Relaxed structures from a DFT study of the reaction Si-O + H2O → Si-OH + H-O of one molecule with one Si-O bond in fluorosilicate glass (SiOF) with 7% F (modelled as Si36F8O68)

They can include metastable forms, forms that only their symmetry keeps from distorting, and reference structures, such as a clean host or a free molecule. Many lattices were held, and may come from another functional. Learned potentials proposed many of the starting structures, and made any amorphous part.

A cell of the film after the reaction (8 F, 2 H, 69 O and 36 Si atoms), relaxed in r2SCAN+rVV10:
115
Lattice="11.5914 -0.0916 -0.1831 -0.0939 12.4355 0.1593 -0.1826 0.161 11.8605" pbc="T T T"
O 2.269 8.671 0.206
O 10.716 0.672 0.283
O 5.398 3.238 0.288
Si 9.045 3.955 0.324
F 5.496 7.455 0.284
Si 1.029 7.635 0.315
O 1.591 6.133 0.448
O 8.91 11.1 0.528
Si 7.432 10.503 0.62
Si 10.464 11.509 0.573
O 7.97 2.782 0.662
Si 2.896 5.272 0.763
O 7.492 8.937 1.007
Si 6.508 2.796 1.348
O 2.398 3.821 1.269
Si 5.471 -0.008 1.449
Si 6.468 7.788 1.486
O 0.206 8.009 1.637
O 9.314 4.804 1.664
O 6.471 11.233 1.72
O 6.185 1.353 1.946
O 7.286 6.458 1.855
F 3.704 5.952 1.953
O 11.032 11.066 2.017
F 0.632 2.277 2.446
O 4.047 12.269 2.523
F 6.516 3.814 2.558
Si 8.627 5.947 2.582
Si 1.934 3.173 2.662
O 9.673 7.15 2.709
O 5.597 8.278 2.745
Si 11.176 7.672 2.918
O 3.12 2.213 3.163
Si 10.544 10.593 3.482
Si 3.477 0.696 3.58
O 8.932 10.83 3.623
O 1.52 4.301 3.721
O 11.009 9.066 3.701
O 0.494 6.738 3.975
O 8.317 5.451 4.087
O 2.025 12.421 4.221
H 11.019 1.837 4.31
Si 5.229 7.98 4.278
F 5.147 6.42 4.521
O 6.402 11.461 4.529
O 10.745 4.569 4.649
O 3.799 8.64 4.615
Si 0.64 5.274 4.665
O 11.259 11.446 4.655
O 4.54 0.752 4.799
Si 8.001 11.399 4.828
O 8.516 0.485 4.986
O 10.791 1.744 5.245
Si 9.211 4.665 5.176
O 6.375 8.57 5.246
O 8.591 3.17 5.262
Si 1.191 11.642 5.368
O 1.801 10.148 5.517
Si 5.293 11.976 5.606
Si 9.214 1.74 5.69
Si 3.265 9.558 5.838
O 4.294 10.789 6.026
O 1.391 5.336 6.088
O 8.166 10.361 6.072
Si 7.33 9.03 6.455
O 9.227 5.411 6.608
H -0.006 2.269 6.795
O 8.346 7.855 6.803
O 1.272 12.41 6.771
O 6.071 12.477 6.925
O 3.215 8.68 7.174
O 9.118 1.624 7.286
O 2.885 3.625 7.539
Si 2.014 4.98 7.534
O 0.335 2.192 7.707
Si 8.847 6.589 7.65
F 6.43 9.35 7.719
Si 1.081 0.795 7.987
O 4.901 1.979 7.95
O 2.954 6.204 8.026
Si 5.819 0.675 8.208
Si 2.583 7.752 8.32
O 0.968 7.877 8.349
Si 3.473 2.48 8.531
O 10.099 7.062 8.542
F 0.816 4.872 8.569
O 7.675 6.079 8.641
O 2.502 1.194 8.657
Si 8.501 1.975 8.73
O 8.039 3.517 8.854
O 7.192 1.057 8.966
O 10.86 9.623 8.98
Si 11.25 8.04 9.08
O 0.108 12.274 9.123
O 4.935 12.049 9.296
Si 7.441 4.817 9.612
O 3.171 8.234 9.744
O 9.599 1.644 9.851
O 5.863 4.671 9.921
Si 0.118 10.882 9.927
O 3.731 3.097 9.999
O 1.662 10.395 10.001
F 0.503 2.218 10.705
Si 2.756 9.449 10.731
Si 4.641 4.128 10.826
O -0.06 7.837 10.837
Si 5.074 11.494 10.796
Si 10.61 2.004 11.048
O 8.248 5.043 11.007
O 6.56 10.893 11.031
O 4.031 10.319 11.114
O 11.105 10.967 11.236
O 3.671 5.316 11.341
O 4.897 0.244 11.73
O 10.236 3.424 11.713

A cell of the film with the gas or its products, at a minimum along the reaction's path (8 F, 2 H, 69 O and 36 Si atoms), relaxed in r2SCAN+rVV10:
115
Lattice="11.8931 -0.1358 -0.2051 -0.1372 11.8298 0.1637 -0.206 0.1629 12.0272" pbc="T T T"
O 5.811 3.305 0.01
O 10.985 3.831 0.141
F 9.872 0.188 0.389
Si 0.497 3.19 0.587
O 0.22 1.614 0.767
O 7.053 8.036 0.809
F 3.269 11.522 0.801
O 6.032 5.617 1.252
O 2.179 7.18 1.333
Si 5.553 4.077 1.411
O 3.967 4.015 1.781
O 1.271 3.793 1.856
Si 6.505 7.008 1.929
Si 3.322 11.395 2.37
O 6.451 3.358 2.547
O 5.217 7.68 2.63
Si 2.623 4.051 2.696
O 4.227 10.12 2.749
O 4.1 0.931 2.795
Si 1.942 6.989 2.911
O 1.816 11.194 2.887
F 9.757 2.192 2.969
O 7.692 6.734 2.99
O 11.59 0.409 3.14
O 0.373 7.2 3.236
O 11.593 9.625 3.311
O 2.469 5.521 3.373
Si 4.328 8.695 3.503
O 2.843 8.079 3.705
O 7.128 1.128 3.842
O 2.703 2.913 3.849
Si 0.517 11.115 3.827
Si 11.444 8.138 3.928
Si 10.463 1.192 3.972
Si 6.595 2.647 3.977
O 9.891 7.735 4.033
Si 3.818 1.773 4.163
Si 8.46 7.061 4.371
O 9.408 0.126 4.575
O 5.138 2.539 4.675
H 4.258 5.717 4.656
O 7.069 10.482 4.801
Si 7.819 0.113 4.882
O 7.626 3.411 4.936
O 5.165 5.538 4.951
O 5.005 8.882 4.957
O 11.075 2.057 5.167
O 3.365 0.707 5.275
O 8.727 5.747 5.258
O 7.536 8.004 5.292
O 0.952 11.224 5.39
Si 6.48 9.176 5.529
O 0.305 8.319 5.554
H 5.05 5.009 5.755
Si 8.285 4.404 5.994
Si 2.066 0.309 6.151
O 7.545 0.511 6.434
O 0.489 4.158 6.51
O 1.412 1.698 6.605
Si 0.078 2.596 6.644
F 9.618 3.77 6.563
Si 0.106 8.189 7.133
F 6.329 9.406 7.087
O 7.354 4.543 7.285
O 10.599 8.784 7.314
O 2.526 5.549 7.466
O 0.067 6.617 7.459
Si 0.92 5.262 7.592
O 2.383 11.305 7.599
F 11.274 11.235 7.701
Si 8.039 0.144 7.928
O 11.293 2.182 7.865
O 1.317 8.884 7.947
O 4.967 4.725 8.128
O 8.81 10.619 8.053
Si 10.303 10.073 8.228
O 8.888 1.385 8.502
Si 6.498 4.597 8.637
Si 3.683 5.568 8.606
F 9.2 6.822 8.584
Si 2.154 10.104 8.628
O 4.168 7.068 8.881
Si 10.241 2.059 9.054
O 0.649 4.688 9.079
O 3.608 9.578 9.059
O 6.656 11.729 9.08
O 6.978 5.882 9.51
O 6.633 3.295 9.586
O 9.89 3.5 9.703
O 10.691 9.775 9.764
Si 8.357 6.635 9.909
Si 4.068 8.298 9.912
O 3.093 4.916 9.977
O 1.345 10.576 9.951
O 10.838 1.103 10.222
Si 1.536 4.81 10.417
O 8.056 8.086 10.527
O 5.48 8.534 10.605
Si 6.33 11.68 10.66
F 4.772 11.47 10.799
O 9.226 5.734 10.93
Si 0.133 10.065 10.89
Si 6.813 2.856 11.146
Si 9.54 4.16 11.146
O 2.981 7.976 11.059
O 6.841 1.243 11.213
O 1.091 6.138 11.222
O 1.261 3.52 11.326
Si 6.868 8.822 11.351
O 7.089 10.43 11.367
O 0.486 8.657 11.59
Si 11.072 0.571 11.726
O 8.219 3.425 11.726
Si 1.629 7.541 11.806
O -0.172 11.136 12.057

A cell of the film with the gas or its products, at a minimum along the reaction's path (8 F, 2 H, 69 O and 36 Si atoms), relaxed in r2SCAN+rVV10:
115
Lattice="11.8931 -0.1358 -0.2051 -0.1372 11.8298 0.1637 -0.206 0.1629 12.0272" pbc="T T T"
O 5.921 3.281 0.029
O 11.132 3.686 0.232
F 10.098 0.33 0.286
F 3.055 11.599 0.615
Si 0.687 3.158 0.751
O 0.532 1.552 0.884
O 7.135 8.088 0.993
O 6.083 5.655 1.184
O 1.64 8.219 1.165
Si 5.607 4.115 1.369
O 4.032 4.001 1.75
Si 6.54 6.978 1.995
O 1.349 3.798 2.069
O 2.547 6.098 2.079
Si 3.25 11.288 2.143
O 4.195 9.986 2.293
Si 2.709 4.567 2.5
O 6.481 3.481 2.572
Si 1.823 7.441 2.568
O 4.166 0.694 2.691
O 5.227 7.577 2.715
O 1.8 11.09 2.81
F 9.937 2.335 3.037
O 7.678 6.619 3.091
O 11.524 0.324 3.173
O 0.38 7.215 3.257
Si 4.322 8.752 3.337
O 11.613 9.601 3.427
O 2.812 8.218 3.595
O 2.19 1.957 3.817
Si 0.552 11.106 3.834
Si 10.579 1.291 4.039
Si 3.714 1.466 4.038
Si 11.459 8.108 4.011
H 1.893 2.819 4.144
Si 6.313 2.934 4.066
O 2.779 4.557 4.126
O 9.902 7.699 4.09
O 7.115 1.563 4.226
O 4.736 2.681 4.365
Si 8.425 7.152 4.428
H 3.567 4.199 4.563
O 5.003 9.209 4.726
O 9.409 0.433 4.752
O 7.047 10.851 4.947
Si 7.839 0.448 5.123
O 11.42 2.102 5.132
O 6.793 4.052 5.118
O 7.5 8.296 5.087
O 3.667 0.484 5.317
Si 6.437 9.448 5.424
O 1.1 11.252 5.353
O 8.57 5.951 5.502
O 0.314 8.229 5.636
F 9.214 3.471 5.839
Si 8.043 4.528 6.009
Si 2.274 0.241 6.13
O 7.604 0.786 6.692
O 1.639 1.621 6.702
Si 0.311 2.546 6.703
O 0.724 4.112 6.7
F 6.182 9.46 6.984
Si 0.2 8.132 7.228
F 11.204 11.234 7.336
O 10.692 8.719 7.433
O 2.593 11.188 7.529
O 7.647 4.507 7.554
O 0.207 6.566 7.591
O 2.701 5.557 7.661
O 11.31 2.176 7.811
Si 1.103 5.244 7.777
O 8.762 10.574 7.852
O 1.44 8.851 7.976
Si 8.13 0.139 8.075
Si 10.294 10.138 8.068
O 5.143 4.738 8.334
Si 2.267 10.095 8.626
F 9.272 6.828 8.741
O 9.139 1.147 8.817
Si 6.668 4.544 8.827
Si 3.866 5.609 8.788
O 4.35 7.12 9.013
Si 10.453 2.018 9.148
O 3.687 9.609 9.196
O 6.772 11.679 9.243
O 0.825 4.722 9.29
O 10.636 10.196 9.637
O 6.793 3.174 9.673
O 10.005 3.444 9.777
O 7.133 5.782 9.773
O 1.368 10.772 9.793
Si 4.174 8.342 10.049
Si 8.505 6.582 10.1
O 3.255 5.05 10.192
O 11.318 1.236 10.268
Si 1.7 4.917 10.638
O 8.166 8.015 10.739
Si 0.133 10.21 10.668
O 5.577 8.576 10.774
Si 6.483 11.643 10.832
O 0.403 8.638 10.9
F 4.931 11.423 11.018
O 9.454 5.688 11.055
Si 6.965 2.804 11.248
Si 9.702 4.093 11.241
O 3.039 8.033 11.157
O 7 1.2 11.385
O 1.2 6.226 11.461
Si 6.983 8.811 11.51
O 7.273 10.403 11.512
O 1.498 3.619 11.552
Si 1.536 7.795 11.686
Si 11.369 0.597 11.751
O 8.348 3.42 11.824
O -0.035 11.078 12.025

A cell of the film after the reaction (8 F, 2 H, 69 O and 36 Si atoms), relaxed in r2SCAN+rVV10:
115
Lattice="11.8931 -0.1358 -0.2051 -0.1372 11.8298 0.1637 -0.206 0.1629 12.0272" pbc="T T T"
O 5.935 3.267 0.075
F 10.137 0.316 0.306
O 11.156 3.673 0.274
F 2.988 11.513 0.57
Si 0.713 3.136 0.741
O 0.576 1.528 0.865
O 7.144 8.098 0.996
O 1.598 8.229 1.127
O 6.078 5.672 1.165
Si 5.61 4.135 1.394
O 4.029 4.034 1.754
O 2.445 6.079 1.985
Si 6.515 6.995 1.986
O 1.419 3.666 2.107
Si 3.166 11.291 2.117
O 4.152 10.035 2.349
Si 2.717 4.6 2.519
Si 1.77 7.435 2.524
O 3.998 0.781 2.595
O 6.479 3.541 2.616
O 5.185 7.609 2.661
O 1.715 11.075 2.778
F 9.919 2.353 3.076
O 7.62 6.628 3.112
O 11.508 0.348 3.174
O 0.327 7.226 3.218
H 1.661 2.444 3.263
Si 4.277 8.753 3.333
O 11.522 9.6 3.425
O 2.772 8.191 3.553
Si 0.489 11.085 3.828
Si 3.646 1.493 4.008
O 2.134 2.074 4.031
Si 11.409 8.096 3.998
Si 10.538 1.279 4.061
Si 6.273 2.949 4.092
O 2.824 4.796 4.111
O 9.862 7.666 4.1
O 7.108 1.589 4.229
O 4.71 2.648 4.334
Si 8.374 7.155 4.446
O 9.363 0.387 4.72
H 2.718 4.063 4.728
O 4.956 9.165 4.737
O 6.952 10.872 4.951
Si 7.797 0.448 5.116
O 7.481 8.331 5.091
O 3.608 0.461 5.245
O 11.371 2.05 5.183
O 6.736 4.035 5.185
O 1.058 11.21 5.337
Si 6.384 9.452 5.43
O 8.495 5.963 5.53
O 0.29 8.217 5.611
F 9.194 3.491 5.806
Si 8.009 4.522 6.031
Si 2.252 0.187 6.104
O 7.606 0.785 6.691
Si 0.324 2.505 6.71
O 0.805 4.057 6.667
O 1.606 1.521 6.758
F 6.137 9.459 6.992
Si 0.196 8.096 7.205
F 11.181 11.21 7.302
O 10.692 8.688 7.43
O 2.642 11.093 7.447
O 0.218 6.52 7.536
O 7.677 4.478 7.592
O 2.728 5.546 7.65
Si 1.133 5.212 7.744
O 11.32 2.219 7.831
O 8.751 10.56 7.844
O 1.442 8.803 7.955
Si 10.283 10.114 8.047
Si 8.136 0.136 8.071
O 5.169 4.725 8.357
Si 2.27 10.059 8.585
O 9.157 1.141 8.806
Si 3.887 5.601 8.783
F 9.32 6.792 8.784
Si 6.69 4.53 8.858
O 4.367 7.113 9.012
Si 10.459 2.022 9.155
O 3.667 9.587 9.218
O 6.782 11.692 9.249
O 0.843 4.693 9.257
O 10.63 10.189 9.616
O 6.811 3.168 9.718
O 1.351 10.794 9.704
O 10.009 3.432 9.822
O 7.157 5.772 9.798
Si 8.53 6.564 10.133
Si 4.187 8.325 10.059
O 3.26 5.05 10.185
O 11.329 1.232 10.267
Si 1.702 4.924 10.609
Si 0.147 10.216 10.614
O 8.188 8.005 10.753
O 0.449 8.649 10.829
O 5.596 8.574 10.766
Si 6.497 11.641 10.838
F 4.945 11.416 11.027
O 9.463 5.672 11.109
O 3.07 8 11.183
Si 6.977 2.794 11.291
Si 9.712 4.078 11.287
O 7.011 1.188 11.413
O 1.175 6.238 11.402
Si 7 8.807 11.509
O 7.295 10.398 11.503
O 1.508 3.643 11.555
Si 11.394 0.576 11.738
Si 1.542 7.795 11.655
O 8.364 3.398 11.875
O -0.01 11.063 11.985

A cell of the film after the gas was taken out (8 F, 68 O and 36 Si atoms), relaxed in r2SCAN+rVV10:
112
Lattice="11.8931 -0.1358 -0.2051 -0.1372 11.8298 0.1637 -0.206 0.1629 12.0272" pbc="T T T"
O 5.809 3.307 0.006
O 10.982 3.805 0.152
F 9.881 0.136 0.395
Si 0.495 3.159 0.569
O 0.218 1.584 0.758
O 7.032 8.068 0.845
F 3.329 11.531 0.812
O 6.021 5.634 1.234
O 2.189 7.227 1.335
Si 5.552 4.088 1.4
O 1.284 3.761 1.824
O 3.976 4.018 1.8
Si 6.487 7.015 1.937
Si 3.344 11.405 2.381
O 6.475 3.402 2.54
Si 2.61 4.052 2.69
O 5.199 7.657 2.667
O 4.125 0.935 2.816
O 4.227 10.117 2.779
Si 1.926 6.996 2.906
O 1.823 11.224 2.861
F 9.762 2.219 3.005
O 7.661 6.713 3.013
O 11.594 0.426 3.145
O 0.352 7.221 3.206
O 2.417 5.518 3.342
O 11.6 9.653 3.294
Si 4.304 8.685 3.524
O 2.816 8.085 3.718
O 2.675 2.904 3.837
Si 0.533 11.137 3.814
O 7.116 1.163 3.859
Si 11.437 8.163 3.901
Si 10.465 1.195 3.987
Si 6.595 2.685 3.973
O 9.875 7.771 4.001
Si 3.82 1.803 4.165
Si 8.464 7.081 4.369
O 9.393 0.125 4.558
O 5.123 2.627 4.639
O 7.038 10.502 4.779
Si 7.807 0.125 4.876
O 7.6 3.475 4.939
O 4.993 8.86 4.978
O 11.078 2.023 5.204
O 3.4 0.742 5.296
O 8.739 5.781 5.277
O 7.522 8.019 5.282
O 0.993 11.239 5.37
O 0.29 8.336 5.528
Si 6.469 9.197 5.524
Si 8.298 4.431 6.009
Si 2.096 0.313 6.152
O 7.539 0.51 6.43
F 9.63 3.768 6.54
O 0.5 4.143 6.517
O 1.425 1.685 6.632
Si 0.092 2.583 6.666
Si 0.104 8.187 7.107
F 6.335 9.433 7.081
O 7.391 4.575 7.314
O 10.597 8.776 7.297
O 0.069 6.611 7.414
O 2.53 5.543 7.476
Si 0.926 5.264 7.585
O 2.412 11.285 7.584
F 11.273 11.229 7.677
Si 8.043 0.141 7.921
O 11.31 2.186 7.892
O 1.32 8.875 7.918
O 8.809 10.613 8.037
O 4.977 4.693 8.166
Si 10.304 10.067 8.209
O 8.898 1.382 8.481
Si 3.691 5.544 8.609
F 9.201 6.841 8.619
Si 2.165 10.084 8.609
Si 6.509 4.594 8.653
O 4.193 7.042 8.879
O 3.614 9.548 9.047
Si 10.242 2.049 9.062
O 0.63 4.724 9.081
O 6.666 11.73 9.079
O 6.979 5.877 9.539
O 6.668 3.284 9.59
O 9.882 3.484 9.717
O 10.691 9.771 9.744
Si 8.357 6.63 9.941
Si 4.072 8.271 9.907
O 1.351 10.557 9.929
O 3.08 4.906 9.981
O 10.819 1.076 10.224
Si 1.524 4.8 10.417
O 8.052 8.074 10.574
O 5.472 8.52 10.623
Si 6.322 11.679 10.655
F 4.762 11.469 10.769
Si 0.137 10.046 10.867
O 9.23 5.72 10.95
O 2.971 7.944 11.037
O 6.828 1.236 11.222
Si 6.816 2.849 11.152
Si 9.538 4.143 11.162
O 1.234 3.485 11.289
O 1.093 6.101 11.273
Si 6.856 8.823 11.371
O 7.073 10.429 11.369
O 0.478 8.629 11.553
Si 11.073 0.537 11.721
O 8.217 3.412 11.749
Si 1.627 7.526 11.806
O -0.157 11.111 12.04

A cell of the film with the gas or its products, at a minimum along the reaction's path (8 F, 2 H, 69 O and 36 Si atoms), relaxed in r2SCAN+rVV10:
115
Lattice="11.5914 -0.0916 -0.1831 -0.0939 12.4355 0.1593 -0.1826 0.161 11.8605" pbc="T T T"
O 5.103 0.05 -0.074
O 10.525 0.747 0.296
Si 8.986 4.228 0.301
Si 0.886 7.528 0.255
O 2.127 8.57 0.253
O 1.436 6.037 0.524
F 5.75 7.241 0.533
O 8.96 10.972 0.55
Si 10.45 11.571 0.571
Si 7.455 10.473 0.74
Si 2.848 5.311 0.76
O 7.853 3.242 0.889
Si 6.3 3.041 1.236
O 2.576 3.786 1.21
O 11.488 7.879 1.266
O 7.486 8.959 1.304
Si 5.583 0.098 1.476
O 9.624 5.048 1.533
O 6.157 1.56 1.819
Si 6.598 7.696 1.793
O 6.638 11.401 1.805
F 3.602 6.074 1.928
O 11.121 11.221 1.994
O 7.516 6.436 2.194
F 0.85 2.27 2.423
F 5.851 4.062 2.356
Si 2.135 3.173 2.631
O 4.239 12.297 2.632
Si 8.896 5.835 2.746
Si 11.325 7.728 2.862
O 5.579 8.108 2.965
O 3.335 2.263 3.185
O 9.918 7.006 3.179
Si 10.732 10.723 3.471
O 1.772 4.379 3.615
O 11.157 9.164 3.574
H 8.175 9.371 3.569
Si 3.702 0.769 3.663
O 0.911 6.912 3.676
O 9.141 10.975 3.764
H 8.913 8.109 4.038
O 2.352 0.055 4.143
O 8.68 4.935 4.067
O 8.046 8.55 4.071
Si 1.067 5.52 4.497
Si 5.175 7.819 4.495
F 5.152 6.256 4.734
O 3.705 8.447 4.741
O 6.799 11.762 4.742
O 11.214 4.895 4.77
O -0.106 11.621 4.819
O 4.776 0.847 4.872
Si 8.341 11.429 5.127
Si 9.731 4.457 5.217
O 9.649 2.851 5.285
Si 1.394 11.695 5.392
O 9.214 0.254 5.578
O 6.087 8.5 5.638
O 1.938 10.19 5.573
O 4.478 10.778 5.743
Si 5.489 12.029 5.664
O 1.988 5.794 5.787
Si 3.401 9.576 5.858
O 8.279 10.196 6.168
Si 9.635 1.617 6.32
O 8.467 7.523 6.417
Si 7.478 8.8 6.404
O 9.413 5.117 6.661
O 1.434 12.457 6.805
O 11.096 1.526 7
O 6.017 12.358 7.149
O 3.112 3.825 7.199
Si 2.326 5.231 7.25
O 3.404 8.919 7.328
O 8.5 1.918 7.415
Si 8.99 6.445 7.49
Si 0.773 0.844 7.815
O 4.423 1.64 7.934
F 6.992 8.97 7.919
F 0.954 4.96 8.018
O 3.154 6.361 8.051
Si 3.249 2.664 8.333
O 10.221 7.097 8.3
O 1.106 7.974 8.295
Si 5.52 0.54 8.353
O 1.851 1.866 8.441
Si 2.727 7.896 8.368
O 7.814 6.079 8.534
Si 8.067 2.044 8.947
Si 11.329 8.038 8.965
O 10.928 9.62 8.998
O 0.11 12.256 9.082
O 6.732 1.177 9.21
O 7.758 3.571 9.288
O 4.76 11.819 9.431
O 3.651 3.393 9.715
Si 7.34 5.07 9.683
O 5.733 5.125 9.845
O 9.264 1.516 9.888
O 3.211 8.292 9.852
Si 0.148 10.904 9.943
O 1.69 10.438 10.114
F 0.172 2.215 10.543
Si 4.55 4.358 10.64
O -0.055 7.686 10.696
Si 2.71 9.434 10.879
Si 10.323 2.016 10.997
Si 5.019 11.37 10.956
O 8.126 5.391 11.077
O 6.504 10.753 11.176
O 11.11 11.084 11.222
O 3.573 5.461 11.3
O 3.964 10.252 11.43
O 9.974 3.491 11.522
O 5.213 3.434 11.794

A cell of the film with the gas or its products, at a minimum along the reaction's path (8 F, 2 H, 69 O and 36 Si atoms), relaxed in r2SCAN+rVV10:
115
Lattice="11.5914 -0.0916 -0.1831 -0.0939 12.4355 0.1593 -0.1826 0.161 11.8605" pbc="T T T"
Si 0.853 7.31 0.089
O 1.993 8.466 0.176
O 10.694 0.713 0.334
O 1.516 5.856 0.296
F 6.012 7 0.335
Si 8.94 4.212 0.383
O 8.98 11.072 0.542
O 4.783 12.28 0.477
Si 10.527 11.535 0.568
Si 7.506 10.509 0.752
O 7.809 3.17 0.88
Si 2.899 5.271 0.859
O 11.39 7.445 1.101
O 7.513 8.943 1.123
Si 6.256 2.919 1.194
O 2.663 3.801 1.458
O 9.481 5.071 1.632
Si 6.615 7.705 1.611
Si 5.604 -0.014 1.752
O 6.139 1.496 1.917
O 11.276 11.056 1.905
O 6.767 11.375 1.943
F 3.453 6.217 2.002
F 1.013 1.978 2.213
F 5.744 4.046 2.186
O 7.516 6.651 2.427
O 5.415 8.191 2.57
Si 2.171 2.932 2.71
Si 11.48 7.391 2.713
Si 8.87 5.913 2.866
H 8.227 11.91 2.941
O 4.458 12.107 3.085
O 3.4 2.045 3.24
O 9.45 9.669 3.164
Si 10.986 10.193 3.234
O 9.98 7.034 3.268
O 0.907 6.343 3.407
H 9.333 8.729 3.372
O 0.315 8.928 3.458
O 8.869 12.125 3.637
Si 3.667 0.608 3.917
O 1.596 3.85 3.889
O 8.605 4.962 4.137
Si 5.196 7.978 4.155
O 2.157 12.326 4.318
Si 0.976 5.184 4.529
F 5.163 6.433 4.498
O 11.417 11.058 4.536
O 3.812 8.641 4.635
O 11.102 4.781 4.912
O 6.455 8.643 4.917
Si 8.357 11.705 5.113
O 6.759 12.017 5.114
O 4.523 0.778 5.285
Si 9.586 4.421 5.313
O 9.445 2.822 5.435
Si 1.236 11.545 5.394
O 8.48 10.168 5.67
O 1.911 5.67 5.753
O 1.995 10.186 5.827
O 9.376 0.168 5.92
Si 3.467 9.554 5.93
O 4.595 10.695 6.008
Si 5.433 12.068 6.02
Si 7.507 8.956 6.091
O 8.301 7.597 6.415
Si 9.585 1.637 6.526
O 9.204 5.145 6.705
O 1.057 12.501 6.669
O 11.037 1.743 7.238
O 2.964 3.721 7.208
Si 2.189 5.128 7.243
O 3.511 8.653 7.26
F 6.726 9.374 7.408
Si 8.847 6.515 7.482
O 5.944 12.35 7.514
O 8.387 1.821 7.579
Si 0.668 0.855 7.83
F 0.791 4.896 7.972
O 4.499 1.801 8.13
O 3.03 6.211 8.085
O 10.161 7.146 8.149
O 1.084 7.962 8.152
Si 2.689 7.776 8.322
Si 3.177 2.658 8.413
O 1.891 1.692 8.466
O 7.749 6.191 8.63
Si 5.48 0.65 8.66
Si 11.314 7.998 8.841
O 10.928 9.573 8.955
Si 8.059 2.068 9.118
O 0.043 12.221 9.068
O 7.88 3.642 9.303
O 6.704 1.276 9.512
Si 7.341 5.089 9.735
O 4.582 12.03 9.742
O 3.451 3.491 9.776
O 3.125 8.201 9.812
O 5.731 4.996 9.86
Si 0.13 10.861 9.906
O 9.268 1.548 10.043
O 1.683 10.409 10.079
O -0.061 7.513 10.522
F 0.179 2.328 10.569
Si 4.551 4.252 10.685
Si 2.639 9.345 10.847
Si 10.376 2.043 11.105
O 8.1 5.386 11.152
O 11.076 11.013 11.17
Si 4.881 11.356 11.169
O 6.431 10.887 11.274
O 3.928 10.089 11.433
O 3.788 5.377 11.538
O 5.21 3.16 11.698
O 9.991 3.493 11.693

A cell of the film after the reaction (8 F, 2 H, 69 O and 36 Si atoms), relaxed in r2SCAN+rVV10:
115
Lattice="11.5914 -0.0916 -0.1831 -0.0939 12.4355 0.1593 -0.1826 0.161 11.8605" pbc="T T T"
Si 0.859 7.32 0.084
O 2.003 8.471 0.183
O 10.715 0.7 0.318
O 1.52 5.863 0.278
F 6.017 6.994 0.324
Si 8.944 4.197 0.395
O 4.777 12.288 0.476
O 8.966 11.087 0.562
Si 10.521 11.525 0.572
Si 7.495 10.511 0.755
O 7.812 3.158 0.895
Si 2.894 5.271 0.854
O 11.395 7.446 1.097
O 7.511 8.942 1.11
Si 6.257 2.909 1.204
O 2.642 3.805 1.456
O 9.489 5.054 1.643
Si 6.62 7.699 1.6
Si 5.589 -0.018 1.758
O 6.136 1.487 1.929
O 11.267 11.051 1.912
F 3.447 6.215 2
O 6.744 11.36 1.951
F 0.992 1.987 2.216
F 5.743 4.039 2.192
O 7.524 6.647 2.413
O 5.42 8.18 2.563
Si 2.154 2.937 2.711
Si 11.484 7.391 2.709
Si 8.874 5.909 2.865
H 8.229 11.899 2.935
O 4.433 12.107 3.083
O 3.387 2.049 3.234
O 9.445 9.659 3.182
Si 10.979 10.188 3.242
O 9.984 7.032 3.261
O 0.912 6.344 3.403
H 9.338 8.713 3.373
O 0.314 8.927 3.457
O 8.87 12.115 3.631
Si 3.651 0.614 3.917
O 1.586 3.85 3.895
O 8.603 4.972 4.145
Si 5.206 7.962 4.148
O 2.135 12.347 4.333
Si 0.977 5.191 4.533
F 5.176 6.418 4.488
O 11.411 11.051 4.545
O 3.822 8.622 4.633
O 11.102 4.804 4.922
O 6.465 8.628 4.908
Si 8.351 11.712 5.109
O 6.756 12.041 5.101
O 4.513 0.784 5.281
Si 9.587 4.432 5.32
O 9.457 2.831 5.434
Si 1.231 11.537 5.401
O 8.459 10.181 5.682
O 1.919 5.675 5.752
O 2.004 10.177 5.801
O 9.376 0.176 5.909
Si 3.477 9.55 5.916
O 4.603 10.695 5.98
Si 5.43 12.074 6.007
Si 7.5 8.955 6.094
O 8.305 7.606 6.428
Si 9.593 1.642 6.52
O 9.197 5.148 6.713
O 1.053 12.46 6.701
O 11.047 1.738 7.229
O 2.963 3.728 7.213
Si 2.195 5.138 7.243
O 3.52 8.666 7.259
F 6.701 9.361 7.404
Si 8.85 6.519 7.492
O 5.938 12.345 7.505
O 8.398 1.828 7.574
Si 0.669 0.848 7.842
F 0.795 4.912 7.973
O 4.505 1.807 8.118
O 3.038 6.222 8.082
O 1.09 7.97 8.142
O 10.17 7.147 8.15
Si 2.695 7.787 8.317
Si 3.181 2.658 8.411
O 1.898 1.688 8.462
Si 5.482 0.654 8.65
O 7.758 6.195 8.647
Si 11.321 8.01 8.831
O 10.932 9.585 8.932
Si 8.065 2.068 9.113
O 0.034 12.241 9.104
O 7.891 3.643 9.306
O 6.708 1.277 9.499
Si 7.349 5.086 9.745
O 4.582 12.041 9.739
O 3.459 3.482 9.78
O 3.123 8.211 9.809
O 5.738 4.987 9.868
Si 0.12 10.862 9.912
O 9.27 1.542 10.041
O 1.675 10.415 10.087
O -0.052 7.54 10.517
F 0.18 2.338 10.558
Si 4.558 4.242 10.69
Si 2.639 9.353 10.848
Si 10.382 2.036 11.099
O 8.104 5.375 11.166
O 11.052 10.976 11.176
Si 4.878 11.367 11.167
O 6.429 10.9 11.273
O 3.929 10.098 11.428
O 3.792 5.367 11.542
O 5.215 3.151 11.705
O 9.992 3.479 11.701
